Relaxed point defects in PtN2 (Pa-3)

Each is one defect in a periodic cell, named by the atoms that it adds and removes. Nearby atoms may have rearranged, and its site needn't be the most stable one. Unless it was free, the lattice is the bulk crystal's, which may come from another functional.

C in place of one N atom (CN63Pt32, charge -1), loosely relaxed in r2SCAN:
96
Lattice="9.6409 0 0 0 9.6409 0 0 0 9.6409" pbc="T T T"
Pt 4.813 0.001 0.002
Pt 2.406 2.404 0.025
Pt 7.228 2.406 0
Pt -0.001 4.817 0
Pt 2.408 7.229 0.004
Pt 7.232 7.229 0.001
Pt 9.638 9.64 -0.001
N 4.405 1.997 0.413
N 9.231 1.998 0.412
N 2.817 4.405 0.414
N 7.64 4.405 0.413
N 4.409 6.817 0.411
N 9.234 6.819 0.409
N 2.813 9.234 0.415
N 7.638 9.229 0.415
C 2.005 2 2.003
N 6.809 2.007 2.003
N 0.413 4.406 1.997
N 5.226 4.407 2
N 2.004 6.805 2.007
N 6.822 6.824 1.999
N 0.414 9.23 1.996
N 5.229 9.229 2.001
Pt 2.404 0.023 2.407
Pt 7.234 0.009 2.416
Pt 0.03 2.406 2.403
Pt 4.825 2.403 2.407
Pt 2.407 4.815 2.407
Pt 7.222 4.815 2.408
Pt 0.002 7.232 2.408
Pt 4.814 7.224 2.412
N 4.406 0.412 2.816
N 9.235 0.413 2.814
N 2.828 2.821 2.822
N 7.618 2.825 2.823
N 4.407 5.227 2.82
N 9.229 5.226 2.816
N 2.826 7.609 2.826
N 7.642 7.643 2.816
N 2 0.418 4.403
N 6.821 0.412 4.41
N 0.413 2.821 4.403
N 5.226 2.821 4.408
N 2.002 5.232 4.405
N 6.822 5.232 4.406
N 0.411 7.643 4.407
N 5.226 7.642 4.408
Pt 0.001 0.007 4.817
Pt 4.821 0.003 4.816
Pt 2.405 2.417 4.82
Pt 7.224 2.415 4.815
Pt 0.004 4.819 4.815
Pt 4.823 4.82 4.822
Pt 2.41 7.229 4.819
Pt 7.227 7.234 4.821
N 4.407 2 5.227
N 9.23 2.003 5.225
N 2.82 4.413 5.227
N 7.641 4.411 5.228
N 4.409 6.819 5.229
N 9.231 6.822 5.227
N 2.819 9.234 5.225
N 7.641 9.234 5.232
N 2.005 2.004 6.805
N 6.825 2 6.824
N 0.412 4.41 6.818
N 5.23 4.407 6.82
N 1.995 6.823 6.826
N 6.817 6.821 6.821
N 0.411 9.234 6.819
N 5.228 9.229 6.82
Pt 2.411 0.004 7.23
Pt 7.23 0.003 7.233
Pt 0.008 2.41 7.229
Pt 4.818 2.408 7.225
Pt 2.417 4.814 7.224
Pt 7.23 4.82 7.228
Pt 0 7.234 7.232
Pt 4.815 7.227 7.232
N 4.409 0.41 7.639
N 9.231 0.411 7.639
N 2.827 2.822 7.609
N 7.647 2.818 7.64
N 4.41 5.226 7.639
N 9.233 5.23 7.638
N 2.817 7.641 7.642
N 7.639 7.639 7.639
N 1.997 0.413 9.228
N 6.819 0.406 9.234
N 0.414 2.817 9.233
N 5.224 2.818 9.23
N 2.001 5.225 9.228
N 6.822 5.225 9.231
N 0.411 7.642 9.231
N 5.228 7.64 9.233
Pt 4.818 4.816 9.64

C in place of one N atom (CN63Pt32, charge +1), loosely relaxed in r2SCAN:
96
Lattice="9.6409 0 0 0 9.6409 0 0 0 9.6409" pbc="T T T"
Pt 2.415 2.407 0.012
Pt 7.231 2.413 -0.001
Pt 0.004 4.814 0
Pt 7.231 7.232 0
Pt 9.64 9.634 0
N 4.418 2.003 0.406
N 9.231 1.991 0.411
N 2.825 4.416 0.408
N 7.643 4.41 0.408
N 4.417 6.822 0.402
N 9.234 6.814 0.41
N 2.815 9.235 0.412
N 7.637 9.232 0.412
N 6.827 2.011 2.003
C 2.017 2.084 1.971
N 0.408 4.401 2.003
N 5.232 4.424 1.993
N 2.01 6.842 2.001
N 6.822 6.824 2
N 0.391 9.22 2.002
N 5.219 9.246 1.999
Pt 2.385 0.016 2.41
Pt 7.225 0 2.413
Pt 0.023 2.378 2.416
Pt 4.83 2.416 2.407
Pt 2.415 4.831 2.404
Pt 7.23 4.82 2.406
Pt 4.821 7.237 2.407
Pt 9.639 7.22 2.414
N 4.405 0.415 2.818
N 9.223 0.386 2.828
N 2.821 2.801 2.83
N 7.614 2.831 2.823
N 4.425 5.234 2.815
N 9.238 5.21 2.822
N 2.829 7.594 2.827
N 7.64 7.638 2.822
N 1.992 0.41 4.413
N 6.818 0.41 4.413
N 0.41 2.812 4.42
N 5.231 2.821 4.412
N 1.999 5.227 4.41
N 6.822 5.228 4.409
N 0.403 7.637 4.418
N 5.227 7.646 4.41
Pt 4.817 0.003 4.821
Pt 2.405 2.411 4.83
Pt 7.228 2.409 4.821
Pt 4.82 4.822 4.818
Pt 9.639 4.812 4.82
Pt 2.405 7.231 4.827
Pt 7.228 7.229 4.821
Pt 9.635 9.637 4.826
N 4.41 2 5.227
N 9.229 1.996 5.236
N 2.819 4.414 5.226
N 7.639 4.41 5.23
N 4.411 6.823 5.228
N 9.228 6.815 5.234
N 2.816 9.234 5.227
N 7.635 9.23 5.233
N 2.006 2.007 6.813
N 6.824 1.999 6.823
N 0.407 4.413 6.82
N 5.231 4.414 6.814
N 2.001 6.828 6.822
N 6.823 6.823 6.82
N 0.405 9.239 6.824
N 5.227 9.236 6.819
Pt 2.409 0.005 7.231
Pt 7.23 -0.001 7.232
Pt 0 2.41 7.234
Pt 4.822 2.412 7.222
Pt 2.412 4.819 7.222
Pt 7.232 4.819 7.229
Pt 4.823 7.231 7.229
Pt 9.638 7.231 7.233
N 4.414 0.408 7.639
N 9.233 0.408 7.646
N 2.822 2.823 7.613
N 7.643 2.814 7.643
N 4.414 5.224 7.635
N 9.234 5.225 7.642
N 2.817 7.643 7.637
N 7.639 7.637 7.643
N 1.999 0.408 9.231
N 6.822 0.41 9.232
N 0.41 2.814 9.237
N 5.23 2.824 9.224
N 2.005 5.225 9.226
N 6.827 5.23 9.227
N 0.41 7.637 9.234
N 5.233 7.645 9.229
Pt 4.82 0.004 9.64
Pt 4.826 4.823 9.634
Pt 2.415 7.229 9.635

C in place of one N atom (CN63Pt32, atomic moments summing to 0.8 μB), loosely relaxed in r2SCAN:
96
Lattice="9.6409 0 0 0 9.6409 0 0 0 9.6409" pbc="T T T"
Pt 2.417 2.4 0.017
Pt 7.234 2.41 0.002
Pt 0.004 4.815 0.001
N 4.417 1.996 0.409
N 9.235 1.994 0.413
N 2.826 4.407 0.413
N 7.643 4.408 0.411
N 4.416 6.818 0.404
N 9.235 6.815 0.408
N 2.82 9.231 0.409
N 7.642 9.23 0.41
N 6.816 2.006 2.003
C 2.004 2.061 1.992
N 0.413 4.404 2.001
N 5.234 4.414 1.996
N 2.009 6.829 2
N 6.826 6.824 1.998
N 0.408 9.224 1.999
N 5.229 9.235 1.997
Pt 2.402 0.015 2.402
Pt 7.231 0.003 2.408
Pt 0.023 2.395 2.413
Pt 4.831 2.41 2.406
Pt 2.414 4.827 2.409
Pt 7.228 4.819 2.408
Pt 0.002 7.225 2.411
Pt 4.827 7.232 2.405
N 4.41 0.412 2.813
N 9.233 0.402 2.819
N 2.829 2.812 2.828
N 7.617 2.827 2.821
N 4.419 5.231 2.815
N 9.233 5.219 2.82
N 2.832 7.592 2.829
N 7.645 7.641 2.818
N 1.996 0.411 4.407
N 6.82 0.409 4.407
N 0.412 2.817 4.413
N 5.23 2.822 4.41
N 1.998 5.228 4.411
N 6.821 5.228 4.408
N 0.406 7.641 4.413
N 5.228 7.643 4.408
Pt 4.818 0.002 4.817
Pt 9.639 0.001 4.822
Pt 2.406 2.413 4.826
Pt 7.227 2.409 4.82
Pt 4.82 4.822 4.819
Pt 9.639 4.817 4.82
Pt 2.406 7.229 4.825
Pt 7.229 7.229 4.819
N 4.411 2 5.228
N 9.229 1.999 5.231
N 2.819 4.413 5.229
N 7.639 4.408 5.229
N 4.411 6.821 5.228
N 9.229 6.819 5.231
N 2.818 9.234 5.226
N 7.639 9.231 5.23
N 2.006 2.005 6.814
N 6.826 1.998 6.824
N 0.411 4.41 6.82
N 5.232 4.409 6.817
N 1.999 6.825 6.824
N 6.821 6.82 6.82
N 0.41 9.234 6.821
N 5.229 9.232 6.819
Pt 2.411 0.004 7.229
Pt 7.231 0 7.23
Pt 0.002 2.409 7.231
Pt 4.823 2.409 7.224
Pt 2.413 4.819 7.223
Pt 7.232 4.818 7.229
Pt -0.001 7.23 7.231
Pt 4.822 7.229 7.228
N 4.411 0.409 7.638
N 9.232 0.409 7.641
N 2.826 2.827 7.61
N 7.646 2.816 7.643
N 4.412 5.226 7.637
N 9.233 5.227 7.641
N 2.82 7.643 7.638
N 7.641 7.639 7.639
N 2.001 0.407 9.227
N 6.824 0.409 9.23
N 0.417 2.814 9.234
N 5.232 2.819 9.227
N 2.006 5.22 9.229
N 6.826 5.227 9.228
N 0.412 7.638 9.231
N 5.234 7.641 9.228
Pt 4.824 0.001 9.639
Pt 4.824 4.819 9.638
Pt 2.415 7.226 9.635
Pt 7.234 7.229 9.638
Pt 0.002 9.638 9.64

O in place of one N atom (N63OPt32, charge +1), relaxed in r2SCAN:
96
Lattice="9.6409 0 0 0 9.6409 0 0 0 9.6409" pbc="T T T"
Pt 0.001 0 0.001
N 4.416 2.001 0.396
N 9.231 2.002 0.405
N 2.82 4.416 0.398
N 7.64 4.413 0.406
N 4.412 6.82 0.404
N 9.229 6.821 0.408
N 2.825 9.226 0.406
N 7.642 9.23 0.409
O 2.004 2.007 2.007
N 6.824 1.994 1.992
N 0.398 4.415 2.001
N 5.23 4.412 1.996
N 1.992 6.826 1.993
N 6.817 6.818 2
N 0.405 9.231 2.003
N 5.236 9.227 1.996
Pt 4.824 2.411 2.409
Pt 9.6 2.419 2.419
Pt 2.41 4.824 2.411
Pt 7.231 4.824 2.406
Pt 4.824 7.232 2.405
Pt 9.633 7.23 2.409
Pt 2.418 9.599 2.419
Pt 7.23 9.635 2.408
N 4.417 0.397 2.82
N 9.225 0.406 2.826
N 7.641 2.816 2.815
N 4.413 5.231 2.818
N 9.227 5.236 2.821
N 2.818 7.64 2.817
N 7.638 7.638 2.821
N 2.866 2.864 2.865
N 2.003 0.398 4.413
N 6.822 0.405 4.409
N 0.397 2.823 4.416
N 5.231 2.82 4.412
N 1.997 5.23 4.411
N 6.82 5.229 4.408
N 0.405 7.642 4.413
N 5.231 7.641 4.409
Pt 2.411 2.41 4.824
Pt 7.232 2.405 4.824
Pt 4.821 4.821 4.821
Pt 9.636 4.823 4.822
Pt 2.408 7.231 4.824
Pt 7.229 7.229 4.822
Pt 4.824 9.636 4.822
Pt 9.639 9.638 4.826
N 4.413 1.996 5.229
N 9.228 1.996 5.234
N 2.818 4.414 5.233
N 7.639 4.411 5.231
N 4.411 6.819 5.228
N 9.229 6.82 5.231
N 2.822 9.228 5.237
N 7.641 9.228 5.232
N 1.992 1.992 6.824
N 6.817 2 6.818
N 0.405 4.411 6.821
N 5.229 4.41 6.819
N 2 6.819 6.818
N 6.82 6.821 6.821
N 0.409 9.228 6.823
N 5.232 9.229 6.82
Pt 4.824 2.407 7.23
Pt 9.635 2.408 7.229
Pt 2.406 4.825 7.231
Pt 7.228 4.822 7.228
Pt 4.822 7.229 7.228
Pt 9.639 7.229 7.231
Pt 2.411 9.634 7.229
Pt 7.231 9.639 7.228
N 4.413 0.405 7.64
N 9.23 0.407 7.642
N 2.817 2.817 7.639
N 7.64 2.822 7.637
N 4.41 5.23 7.638
N 9.227 5.231 7.64
N 2.824 7.638 7.637
N 7.643 7.641 7.64
N 2.004 0.405 9.229
N 6.823 0.408 9.227
N 0.405 2.826 9.225
N 5.236 2.823 9.226
N 1.996 5.235 9.226
N 6.82 5.232 9.226
N 0.408 7.643 9.23
N 5.231 7.642 9.227
Pt 2.419 2.419 9.601
Pt 7.23 2.41 9.633
Pt 4.822 4.823 9.635
Pt 9.637 4.825 9.639
Pt 2.408 7.228 9.633
Pt 7.23 7.231 9.638
Pt 4.825 9.639 9.637

O in place of one N atom (N63OPt32, charge -1), loosely relaxed in r2SCAN:
96
Lattice="9.6409 0 0 0 9.6409 0 0 0 9.6409" pbc="T T T"
Pt 4.809 0.004 0
Pt 0.003 4.807 0.002
Pt 4.815 4.814 0.006
N 4.385 2.002 0.423
N 9.191 1.988 0.376
N 2.818 4.385 0.424
N 7.638 4.404 0.407
N 4.405 6.818 0.41
N 9.229 6.806 0.405
N 2.809 9.213 0.384
N 7.629 9.227 0.406
O 1.675 1.67 1.669
N 6.828 1.992 1.988
N 0.425 4.384 2.003
N 5.234 4.421 2.013
N 1.99 6.825 1.989
N 6.814 6.819 2
N 0.377 9.189 1.989
N 5.214 9.249 2
Pt 4.824 2.443 2.447
Pt 9.599 2.391 2.385
Pt 2.447 4.822 2.442
Pt 7.231 4.819 2.407
Pt 4.817 7.238 2.407
Pt 9.636 7.218 2.403
Pt 2.386 9.594 2.39
Pt 7.222 9.639 2.405
N 4.386 0.427 2.816
N 9.214 0.383 2.806
N 7.648 2.818 2.813
N 9.24 5.21 2.814
N 4.425 5.252 2.835
N 2.818 7.645 2.816
N 7.633 7.633 2.818
N 2.965 2.961 2.957
N 2.006 0.42 4.381
N 6.821 0.41 4.403
N 0.427 2.817 4.386
N 5.252 2.835 4.424
N 2.015 5.23 4.416
N 6.832 5.23 4.408
N 0.408 7.637 4.403
N 5.228 7.649 4.408
Pt 0.006 0 4.806
Pt 4.815 0.008 4.811
Pt 2.443 2.448 4.823
Pt 7.239 2.408 4.815
Pt 0.01 4.812 4.811
Pt 4.835 4.833 4.831
Pt 2.407 7.231 4.818
Pt 7.23 7.23 4.817
N 4.42 2.013 5.234
N 9.249 1.998 5.214
N 2.836 4.422 5.249
N 7.65 4.411 5.228
N 4.41 6.827 5.228
N 9.232 6.816 5.225
N 2.817 9.24 5.21
N 7.641 9.231 5.225
N 1.991 1.988 6.826
N 6.818 2.001 6.814
N 0.411 4.405 6.818
N 5.231 4.409 6.827
N 2.003 6.812 6.814
N 6.824 6.821 6.82
N 0.409 9.227 6.807
N 5.227 9.231 6.817
Pt 7.226 0 7.225
Pt 0 2.405 7.222
Pt 4.822 2.407 7.231
Pt 2.409 4.817 7.236
Pt 7.229 4.819 7.228
Pt 0.003 7.225 7.224
Pt 4.823 7.229 7.228
Pt 2.407 9.634 7.215
N 4.405 0.407 7.635
N 9.228 0.406 7.627
N 2.823 2.816 7.646
N 7.635 2.819 7.63
N 4.41 5.227 7.646
N 9.231 5.225 7.638
N 2.823 7.631 7.631
N 7.644 7.639 7.637
N 1.99 0.38 9.187
N 6.81 0.407 9.226
N 0.382 2.808 9.212
N 5.212 2.815 9.24
N 2.002 5.214 9.245
N 6.818 5.225 9.229
N 0.405 7.628 9.226
N 5.225 7.64 9.231
Pt 2.392 2.384 9.592
Pt 7.217 2.407 9.632
Pt 2.405 7.223 9.636
Pt 7.227 7.227 9.639
Pt 9.626 9.624 9.624

O in place of one N atom (N63OPt32, atomic moments summing to 0.8 μB), loosely relaxed in r2SCAN:
96
Lattice="9.6409 0 0 0 9.6409 0 0 0 9.6409" pbc="T T T"
Pt 4.815 4.814 0
N 4.392 1.997 0.413
N 9.205 1.985 0.385
N 2.814 4.392 0.414
N 7.636 4.403 0.404
N 4.405 6.817 0.404
N 9.226 6.807 0.402
N 2.81 9.216 0.39
N 7.63 9.223 0.403
O 1.816 1.815 1.814
N 6.826 1.989 1.989
N 0.415 4.39 1.997
N 5.237 4.419 2.002
N 1.99 6.823 1.986
N 6.814 6.814 1.996
N 0.388 9.204 1.984
N 5.22 9.238 1.994
Pt 4.831 2.425 2.425
Pt 9.6 2.388 2.384
Pt 2.428 4.828 2.425
Pt 7.234 4.816 2.404
Pt 4.819 7.236 2.402
Pt 9.634 7.218 2.401
Pt 2.386 9.597 2.387
Pt 7.223 9.631 2.402
N 4.393 0.414 2.812
N 9.217 0.389 2.806
N 7.647 2.814 2.813
N 9.237 5.214 2.813
N 4.426 5.25 2.823
N 2.818 7.645 2.814
N 7.637 7.631 2.814
N 3.027 3.025 3.024
N 2 0.413 4.388
N 6.82 0.404 4.402
N 0.414 2.814 4.391
N 5.251 2.824 4.424
N 2.004 5.234 4.416
N 6.826 5.225 4.405
N 0.405 7.636 4.402
N 5.227 7.645 4.404
Pt 4.816 0.001 4.812
Pt 2.426 2.427 4.827
Pt 7.236 2.402 4.816
Pt 0.002 4.813 4.812
Pt 4.828 4.827 4.826
Pt 2.406 7.232 4.816
Pt 7.226 7.225 4.814
Pt 0 9.638 4.808
N 4.42 2.002 5.235
N 9.239 1.994 5.217
N 2.825 4.424 5.25
N 7.645 4.405 5.226
N 4.408 6.823 5.225
N 9.228 6.814 5.223
N 2.816 9.236 5.215
N 7.639 9.225 5.223
N 1.987 1.988 6.822
N 6.814 1.997 6.813
N 0.406 4.404 6.816
N 5.227 4.407 6.823
N 1.997 6.813 6.813
N 6.817 6.817 6.816
N 0.405 9.224 6.808
N 5.225 9.227 6.814
Pt 4.818 2.406 7.231
Pt 9.634 2.403 7.222
Pt 2.404 4.818 7.234
Pt 7.226 4.815 7.224
Pt 4.817 7.226 7.225
Pt 9.637 7.222 7.223
Pt 2.404 9.631 7.217
Pt 7.224 9.635 7.221
N 4.403 0.405 7.634
N 9.224 0.403 7.627
N 2.818 2.816 7.645
N 7.634 2.815 7.632
N 4.406 5.226 7.642
N 9.226 5.223 7.635
N 2.818 7.633 7.63
N 7.638 7.635 7.634
N 1.988 0.386 9.202
N 6.811 0.403 9.222
N 0.39 2.809 9.215
N 5.215 2.815 9.235
N 1.997 5.217 9.236
N 6.817 5.223 9.224
N 0.404 7.63 9.222
N 5.224 7.639 9.224
Pt 2.39 2.384 9.596
Pt 7.219 2.403 9.63
Pt 9.639 4.81 9.637
Pt 2.404 7.222 9.63
Pt 7.224 7.223 9.634
Pt 4.812 9.639 9.636
Pt 9.628 9.626 9.624

O in place of one N atom (N63OPt32, charge +1), relaxed in HSE06:
96
Lattice="9.6409 0 0 0 9.6409 0 0 0 9.6409" pbc="T T T"
Pt 0 0.001 0
N 4.417 2.002 0.395
N 9.232 2.003 0.404
N 2.82 4.418 0.395
N 7.639 4.415 0.405
N 4.413 6.821 0.402
N 9.23 6.822 0.407
N 2.824 9.227 0.405
N 7.641 9.231 0.408
O 2.013 2.017 2.015
N 6.825 1.995 1.993
N 0.397 4.417 2.003
N 5.229 4.412 1.997
N 1.992 6.827 1.994
N 6.818 6.819 2.001
N 0.405 9.232 2.004
N 5.235 9.227 1.997
Pt 4.824 2.411 2.409
Pt 9.599 2.419 2.419
Pt 2.411 4.824 2.409
Pt 7.231 4.824 2.407
Pt 4.825 7.231 2.405
Pt 9.634 7.231 2.41
Pt 2.42 9.598 2.42
Pt 7.229 9.634 2.409
N 4.418 0.395 2.819
N 9.226 0.405 2.824
N 7.64 2.814 2.814
N 4.413 5.229 2.817
N 9.228 5.235 2.82
N 2.817 7.639 2.815
N 7.638 7.636 2.82
N 2.858 2.857 2.857
N 2.003 0.396 4.415
N 6.823 0.403 4.411
N 0.394 2.822 4.417
N 5.229 2.819 4.413
N 1.998 5.228 4.411
N 6.821 5.228 4.41
N 0.404 7.64 4.414
N 5.23 7.639 4.411
Pt 2.41 2.409 4.823
Pt 7.231 2.405 4.824
Pt 4.821 4.821 4.82
Pt 9.636 4.823 4.822
Pt 2.408 7.23 4.823
Pt 7.23 7.228 4.821
Pt 4.823 9.636 4.823
Pt 9.638 9.637 4.824
N 4.413 1.997 5.228
N 9.228 1.997 5.233
N 2.818 4.414 5.23
N 7.638 4.411 5.231
N 4.412 6.82 5.227
N 9.229 6.82 5.231
N 2.821 9.227 5.236
N 7.639 9.228 5.232
N 1.993 1.992 6.825
N 6.818 2.001 6.819
N 0.404 4.413 6.822
N 5.228 4.412 6.821
N 2.001 6.819 6.819
N 6.82 6.822 6.822
N 0.408 9.23 6.823
N 5.231 9.23 6.821
Pt 4.825 2.408 7.23
Pt 9.635 2.409 7.229
Pt 2.406 4.825 7.23
Pt 7.23 4.822 7.229
Pt 4.822 7.23 7.228
Pt 9.638 7.23 7.23
Pt 2.411 9.634 7.23
Pt 7.23 9.638 7.23
N 4.414 0.405 7.638
N 9.231 0.407 7.64
N 2.816 2.815 7.637
N 7.638 2.821 7.636
N 4.412 5.23 7.638
N 9.229 5.231 7.639
N 2.822 7.636 7.636
N 7.641 7.64 7.639
N 2.004 0.405 9.23
N 6.824 0.407 9.228
N 0.404 2.826 9.226
N 5.234 2.822 9.227
N 1.998 5.235 9.225
N 6.822 5.231 9.227
N 0.407 7.642 9.231
N 5.231 7.641 9.228
Pt 2.42 2.42 9.598
Pt 7.23 2.411 9.634
Pt 4.823 4.823 9.636
Pt 9.637 4.825 9.638
Pt 2.41 7.23 9.634
Pt 7.23 7.23 9.638
Pt 4.825 9.639 9.637

O in place of one N atom (N63OPt32, atomic moments summing to 0.8 μB), loosely relaxed in HSE06:
96
Lattice="9.6409 0 0 0 9.6409 0 0 0 9.6409" pbc="T T T"
Pt 4.815 4.813 0
N 4.394 1.998 0.411
N 9.205 1.985 0.383
N 2.815 4.392 0.414
N 7.635 4.403 0.403
N 4.405 6.816 0.404
N 9.224 6.807 0.401
N 2.808 9.215 0.388
N 7.628 9.223 0.401
O 1.816 1.817 1.815
N 6.827 1.988 1.987
N 0.414 4.393 1.998
N 5.235 4.422 2.004
N 1.987 6.826 1.986
N 6.814 6.815 1.997
N 0.386 9.203 1.985
N 5.218 9.239 1.995
Pt 4.836 2.43 2.431
Pt 9.601 2.386 2.382
Pt 2.433 4.833 2.428
Pt 7.232 4.817 2.403
Pt 4.819 7.236 2.403
Pt 9.633 7.218 2.401
Pt 2.384 9.599 2.384
Pt 7.222 9.632 2.401
N 4.393 0.415 2.812
N 9.215 0.387 2.805
N 7.647 2.812 2.81
N 9.235 5.215 2.813
N 4.426 5.25 2.825
N 2.814 7.646 2.812
N 7.635 7.632 2.814
N 3.025 3.023 3.022
N 2.001 0.412 4.391
N 6.819 0.405 4.402
N 0.415 2.814 4.392
N 5.251 2.827 4.424
N 2.007 5.233 4.419
N 6.827 5.225 4.405
N 0.404 7.635 4.403
N 5.227 7.644 4.406
Pt 4.814 0.001 4.812
Pt 2.431 2.433 4.833
Pt 7.237 2.404 4.816
Pt 0.002 4.813 4.812
Pt 4.83 4.828 4.827
Pt 2.405 7.231 4.817
Pt 7.228 7.226 4.814
Pt 9.64 9.637 4.808
N 4.423 2.004 5.233
N 9.24 1.994 5.216
N 2.828 4.424 5.25
N 7.644 4.406 5.226
N 4.409 6.823 5.225
N 9.228 6.813 5.222
N 2.816 9.234 5.216
N 7.637 9.226 5.223
N 1.987 1.986 6.824
N 6.816 1.998 6.813
N 0.407 4.404 6.816
N 5.227 4.407 6.824
N 1.998 6.814 6.815
N 6.818 6.818 6.817
N 0.404 9.223 6.807
N 5.225 9.227 6.814
Pt 4.819 2.404 7.23
Pt 9.635 2.401 7.22
Pt 2.406 4.818 7.235
Pt 7.227 4.815 7.226
Pt 4.818 7.227 7.225
Pt 9.637 7.222 7.221
Pt 2.403 9.631 7.217
Pt 7.224 9.635 7.221
N 4.405 0.403 7.633
N 9.224 0.4 7.625
N 2.817 2.813 7.645
N 7.635 2.815 7.631
N 4.408 5.226 7.642
N 9.228 5.222 7.634
N 2.818 7.632 7.631
N 7.639 7.635 7.634
N 1.987 0.385 9.202
N 6.81 0.402 9.221
N 0.389 2.807 9.213
N 5.216 2.815 9.233
N 1.998 5.216 9.236
N 6.817 5.223 9.225
N 0.401 7.628 9.223
N 5.223 7.637 9.226
Pt 2.387 2.383 9.598
Pt 7.22 2.402 9.63
Pt 9.639 4.809 9.636
Pt 2.403 7.221 9.63
Pt 7.223 7.222 9.634
Pt 4.811 9.638 9.636
Pt 9.626 9.626 9.624

O in place of one N atom (N63OPt32, charge -1), loosely relaxed in HSE06:
96
Lattice="9.6409 0 0 0 9.6409 0 0 0 9.6409" pbc="T T T"
Pt 4.807 0.005 0
Pt 0 4.806 0.005
Pt 4.81 4.813 0.008
N 4.386 2.003 0.42
N 9.192 1.988 0.376
N 2.816 4.385 0.425
N 7.635 4.405 0.407
N 4.408 6.82 0.41
N 9.233 6.809 0.405
N 2.805 9.215 0.382
N 7.628 9.227 0.404
O 1.653 1.652 1.65
N 6.835 1.992 1.991
N 0.424 4.382 2.002
N 5.235 4.42 2.014
N 1.989 6.835 1.99
N 6.812 6.817 2.001
N 0.38 9.189 1.988
N 5.216 9.249 2
Pt 4.823 2.444 2.449
Pt 9.594 2.388 2.379
Pt 2.451 4.824 2.444
Pt 7.235 4.819 2.408
Pt 4.815 7.24 2.41
Pt 9.634 7.218 2.405
Pt 2.384 9.595 2.387
Pt 7.227 9.637 2.404
N 4.389 0.426 2.815
N 9.217 0.38 2.804
N 7.648 2.819 2.815
N 9.243 5.208 2.812
N 4.427 5.25 2.832
N 2.817 7.648 2.819
N 7.632 7.63 2.817
N 2.964 2.964 2.964
N 2.004 0.42 4.38
N 6.822 0.412 4.402
N 0.429 2.818 4.384
N 5.254 2.835 4.423
N 2.016 5.232 4.417
N 6.83 5.23 4.407
N 0.411 7.637 4.403
N 5.23 7.649 4.41
Pt 0.005 0 4.806
Pt 4.813 0.007 4.809
Pt 2.447 2.449 4.824
Pt 7.243 2.41 4.816
Pt 0.008 4.809 4.812
Pt 4.831 4.83 4.83
Pt 2.413 7.23 4.819
Pt 7.235 7.23 4.819
N 4.424 2.014 5.231
N 9.253 2 5.211
N 2.834 4.424 5.249
N 7.647 4.411 5.226
N 4.414 6.828 5.228
N 9.237 6.816 5.222
N 2.814 9.241 5.208
N 7.638 9.233 5.223
N 1.989 1.99 6.834
N 6.815 2.001 6.813
N 0.415 4.404 6.819
N 5.234 4.41 6.827
N 1.999 6.813 6.815
N 6.819 6.821 6.82
N 0.41 9.228 6.809
N 5.227 9.232 6.816
Pt 7.228 -0.001 7.224
Pt 4.818 2.41 7.232
Pt 9.636 2.405 7.223
Pt 2.414 4.818 7.239
Pt 7.234 4.819 7.23
Pt 4.817 7.231 7.231
Pt 9.638 7.225 7.225
Pt 2.408 9.636 7.218
N 4.407 0.407 7.634
N 9.229 0.404 7.627
N 2.822 2.818 7.648
N 7.632 2.817 7.629
N 4.413 5.226 7.645
N 9.236 5.223 7.637
N 2.818 7.631 7.629
N 7.639 7.637 7.636
N 1.988 0.379 9.187
N 6.81 0.407 9.226
N 0.383 2.806 9.213
N 5.211 2.816 9.239
N 2.001 5.212 9.246
N 6.818 5.224 9.23
N 0.408 7.629 9.225
N 5.226 7.64 9.232
Pt 2.391 2.379 9.593
Pt 7.22 2.405 9.634
Pt 2.409 7.223 9.636
Pt 7.229 7.224 9.64
Pt 9.624 9.624 9.624
